Relaxed structures: Pbcn CaNb2O6(100) on P21 HfZrO4(102) [ferroelectric hafnia (210)]

2 cells of CaNb2O6(100) on 1 of HfZrO4(102), with [001] along [010]; the film is strained by −0.9% and −2.8% in the plane and +2.0% along its normal. The learned potential PET-MAD placed the film on the substrate, for up to three pairs of terminations. DFT then relaxed up to 6 Å on each side of the interface, with the rest of the substrate held and the rest of the film rigid, and the same atoms of each slab alone.

The interface (12 Ca, 16 Hf, 24 Nb, 136 O and 16 Zr atoms), relaxed in r2SCAN+rVV10:
204
Lattice="5.0603 0 0 0 11.3636 0 0 0 56" pbc="T T F"
O 3.863 0.816 7.378
O 4.167 6.34 7.354
Hf 4.895 10.657 8.045
O 3.683 9.043 8.145
Zr 2.976 5.015 8.168
O 4.101 3.392 8.344
O 1.099 8.945 8.318
O 1.585 3.357 8.427
O 1.571 0.053 8.742
Hf 2.758 1.746 8.778
Zr 4.928 7.431 8.875
O 1.618 6.195 9.08
Zr 2.411 9.535 9.76
O 4.12 10.899 9.846
O 4.08 5.517 9.892
Hf 0.184 3.65 10.037
O 3.896 2.052 10.458
O 3.73 8.04 10.589
O 1.351 1.99 10.672
O 1.188 7.996 10.787
O 1.826 4.446 11.084
Hf 2.453 6.366 11.11
Zr 0.037 0.485 11.432
O 1.762 10.671 11.399
O 4.407 3.862 12.101
Zr 2.586 2.762 12.189
Hf 5.035 8.244 12.455
O 4.311 10.126 12.465
O 3.782 6.528 12.761
O 1.254 6.458 12.915
O 3.784 1.19 12.965
O 1.252 1.119 13.12
O 1.805 8.882 13.393
Hf 2.516 10.784 13.416
O 1.832 3.837 13.731
Zr 5.04 4.938 13.706
Zr 2.51 7.18 14.501
O 4.362 8.28 14.476
Hf 5.046 1.334 14.791
O 4.335 3.236 14.814
O 3.782 10.998 15.087
O 1.254 10.928 15.242
O 3.784 5.66 15.292
O 1.252 5.589 15.447
O 1.805 1.988 15.72
Hf 2.516 3.89 15.743
Zr 5.04 9.408 16.033
O 1.832 8.307 16.058
Zr 2.51 0.286 16.828
O 4.362 1.387 16.803
Hf 5.046 5.804 17.118
O 4.335 7.706 17.141
O 3.782 4.105 17.414
O 1.254 4.034 17.569
O 3.784 10.13 17.619
O 1.252 10.059 17.774
O 1.805 6.458 18.047
Hf 2.516 8.36 18.07
O 1.832 1.414 18.385
Zr 5.04 2.514 18.36
O 4.362 5.857 19.129
Zr 2.51 4.756 19.155
Hf 5.046 10.274 19.444
O 4.335 0.813 19.468
O 3.782 8.575 19.741
O 3.784 3.236 19.946
O 1.254 8.504 19.895
O 1.25 3.104 20.166
Hf 2.54 1.418 20.417
O 1.707 10.948 20.406
O 1.879 5.778 20.739
Zr 0.059 6.93 20.674
Zr 2.529 9.18 21.459
O 4.103 10.511 21.487
Hf 5.029 3.372 21.778
O 4.358 5.257 21.761
O 3.701 1.813 22.132
O 3.937 7.779 22.175
O 1.161 1.596 22.355
O 1.442 7.452 22.385
O 1.551 4.167 22.935
Hf 2.749 5.918 22.859
O 1.225 9.879 22.867
Zr 4.948 0.062 23.125
Zr 2.405 2.346 23.881
O 4.019 3.743 23.941
Hf 0.39 8.21 23.936
O 4.243 6.537 24.352
O 4.052 9.693 24.419
O 3.693 0.874 24.602
O 1.283 0.393 24.741
O 1.711 6.205 24.684
Zr 0.314 4.842 25.078
O 1.648 8.85 25.315
O 1.351 3.141 25.385
Hf 2.635 10.562 25.657
Ca 0.002 1.49 26.204
Ca 3.174 7.287 26.189
O 4.496 5.319 26.954
O 4.182 11.002 27.152
O 1.856 1.054 27.525
O 2.268 9.466 27.658
O 2.32 3.85 27.841
O 1.9 6.607 27.784
O 4.71 8.365 27.796
O 4.825 2.795 27.94
Nb 3.894 4.449 28.544
Nb 1.268 7.963 28.715
Nb 3.842 10.006 28.677
Nb 1.445 2.296 28.765
O 0.443 9.82 29.815
O 3.039 2.652 29.935
O 0.479 4.151 29.858
O 2.974 8.367 29.893
O 3.085 5.45 30.042
O 3.007 11.134 30.015
O 0.517 1.253 30.135
O 0.477 6.946 30.142
Nb 3.933 1.592 31.265
Nb 1.398 5.08 31.251
Nb 3.894 7.266 31.264
Nb 1.392 10.774 31.272
O 4.976 0.1 32.264
O 2.445 0.873 32.266
O 4.976 5.782 32.264
O 2.445 6.555 32.266
O 4.481 2.799 32.434
O 1.951 3.856 32.438
O 4.481 8.481 32.434
O 1.951 9.538 32.438
Ca 1.149 2.048 33.791
Ca 3.682 4.61 33.791
Ca 1.149 7.73 33.791
Ca 3.682 10.291 33.791
O 2.879 2.801 35.15
O 0.349 3.859 35.142
O 2.879 8.483 35.15
O 0.349 9.541 35.142
O 2.386 0.099 35.318
O 4.915 0.876 35.315
O 2.386 5.781 35.318
O 4.915 6.557 35.315
Nb 3.446 1.582 36.319
Nb 0.916 5.072 36.319
Nb 3.446 7.263 36.319
Nb 0.916 10.754 36.319
O 1.811 1.222 37.51
O 4.345 5.43 37.508
O 1.811 6.904 37.51
O 4.345 11.112 37.508
O 4.341 2.59 37.716
O 1.812 4.063 37.713
O 4.341 8.272 37.716
O 1.812 9.745 37.713
Nb 0.914 2.23 38.905
Nb 3.446 4.424 38.904
Nb 0.914 7.912 38.905
Nb 3.446 10.106 38.904
O 2.384 2.941 39.907
O 4.914 3.716 39.907
O 2.384 8.622 39.907
O 4.914 9.397 39.907
O 0.346 1.017 40.081
O 2.879 5.639 40.078
O 0.346 6.699 40.081
O 2.879 11.321 40.078
Ca 3.676 1.769 41.435
Ca 1.15 4.887 41.433
Ca 3.676 7.451 41.435
Ca 1.15 10.569 41.433
O 1.95 1.011 42.793
O 4.481 5.645 42.79
O 1.95 6.693 42.793
O 4.481 11.327 42.79
O 4.978 2.945 42.955
O 2.449 3.711 42.954
O 4.978 8.627 42.955
O 2.449 9.392 42.954
Nb 1.383 2.236 43.955
Nb 3.921 4.416 43.96
Nb 1.383 7.918 43.955
Nb 3.921 10.098 43.96
O 3.018 2.576 45.125
O 3.018 8.258 45.125
O 0.5 4.053 45.175
O 0.5 9.735 45.175
O 0.497 1.198 45.333
O 0.497 6.88 45.333
O 3.034 5.375 45.393
O 3.034 11.057 45.393
Nb 3.914 1.531 46.483
Nb 3.914 7.213 46.483
Nb 1.379 5.03 46.621
Nb 1.379 10.712 46.621
O 2.444 0.875 47.5
O 2.444 6.557 47.5
O 5.042 0.179 47.611
O 5.042 5.861 47.611
O 4.398 2.785 47.654
O 4.398 8.467 47.654
O 1.892 3.843 47.84
O 1.892 9.525 47.84
Ca 1.066 2.01 48.653
Ca 1.066 7.692 48.653

The strained slab of Pbcn CaNb2O6(100) alone (12 Ca, 24 Nb and 72 O atoms), relaxed in r2SCAN+rVV10:
108
Lattice="5.0603 0 0 0 11.3636 0 0 0 35.84" pbc="T T F"
Ca 3.58 1.827 6.9
Ca 3.58 7.509 6.9
O 4.426 5.681 7.692
O 4.426 11.363 7.692
O 1.859 1.045 7.893
O 2.504 3.658 7.915
O 1.86 6.726 7.894
O 2.504 9.34 7.914
O 4.968 2.973 8.018
O 4.969 8.655 8.018
Nb 3.902 4.497 8.909
Nb 3.902 10.178 8.909
Nb 1.37 2.311 9.052
Nb 1.37 7.993 9.052
O 0.482 4.142 10.143
O 0.482 9.823 10.143
O 3.009 2.644 10.198
O 3.009 8.326 10.198
O 0.469 1.268 10.408
O 3.013 5.468 10.354
O 0.469 6.95 10.408
O 3.013 11.15 10.354
Nb 3.9 1.606 11.577
Nb 1.38 5.104 11.569
Nb 3.9 7.288 11.577
Nb 1.38 10.785 11.569
O 4.963 0.125 12.572
O 2.431 0.897 12.574
O 4.963 5.806 12.572
O 2.431 6.579 12.574
O 4.468 2.823 12.742
O 1.937 3.881 12.746
O 4.468 8.505 12.742
O 1.937 9.562 12.746
Ca 1.135 2.072 14.099
Ca 3.668 4.634 14.099
Ca 1.135 7.754 14.099
Ca 3.668 10.316 14.099
O 0.335 3.883 15.45
O 0.335 9.565 15.45
O 2.865 2.825 15.458
O 2.865 8.507 15.458
O 2.373 0.123 15.626
O 4.902 0.9 15.623
O 2.373 5.805 15.626
O 4.902 6.582 15.623
Nb 3.432 1.606 16.627
Nb 0.903 5.096 16.628
Nb 3.432 7.288 16.627
Nb 0.903 10.778 16.628
O 1.797 1.246 17.819
O 4.331 5.455 17.817
O 1.797 6.928 17.819
O 4.331 11.136 17.817
O 4.328 2.614 18.024
O 1.799 4.088 18.021
O 4.328 8.296 18.024
O 1.799 9.769 18.021
Nb 0.901 2.254 19.213
Nb 3.432 4.448 19.212
Nb 0.901 7.936 19.213
Nb 3.432 10.13 19.212
O 2.371 2.965 20.215
O 4.901 3.74 20.215
O 2.371 8.647 20.215
O 4.901 9.422 20.215
O 0.333 1.041 20.389
O 2.865 5.663 20.387
O 0.333 6.723 20.389
O 2.865 11.345 20.387
Ca 3.662 1.794 21.743
Ca 1.136 4.911 21.741
Ca 3.662 7.475 21.743
Ca 1.136 10.593 21.741
O 1.936 1.035 23.101
O 4.468 5.669 23.098
O 1.936 6.717 23.101
O 4.468 11.351 23.098
O 4.964 2.97 23.263
O 2.435 3.735 23.262
O 4.964 8.651 23.263
O 2.435 9.417 23.262
Nb 1.369 2.26 24.263
Nb 3.908 4.441 24.268
Nb 1.369 7.942 24.263
Nb 3.908 10.122 24.268
O 3.004 2.6 25.433
O 3.004 8.282 25.433
O 0.487 4.078 25.483
O 0.487 9.759 25.483
O 0.483 1.222 25.641
O 0.483 6.904 25.641
O 3.02 5.4 25.701
O 3.02 11.081 25.701
Nb 3.9 1.555 26.791
Nb 3.9 7.237 26.791
Nb 1.366 5.055 26.929
Nb 1.366 10.736 26.929
O 2.43 0.899 27.808
O 2.43 6.581 27.808
O 5.029 0.203 27.919
O 5.029 5.885 27.919
O 4.384 2.809 27.962
O 4.384 8.491 27.962
O 1.878 3.867 28.148
O 1.878 9.549 28.148
Ca 1.052 2.034 28.961
Ca 1.052 7.716 28.961
